Relaxed crystal structures

Al2CrN3 (Cmc21), relaxed in PBEsol:
{"group": "Cmc2_1", "cell": {"a": 9.367, "b": 5.52, "c": 4.977}, "sites": [["Al", "8b", 0.1692, 0.1616, 0], ["Cr", "4a", 0, 0.3475, 0.4953], ["N", "4a", 0, 0.3206, 0.8806], ["N", "8b", 0.1702, 0.1615, 0.3798]]}

Y2CrN3 (Immm), relaxed in PBEsol:
{"group": "Immm", "cell": {"a": 3.656, "b": 3.313, "c": 12.236}, "sites": [["Y", "4i", 0, 0, 0.351], ["Cr", "2a", 0, 0, 0], ["N", "4i", 0, 0, 0.1606], ["N", "2b", 0.5, 0, 0]]}
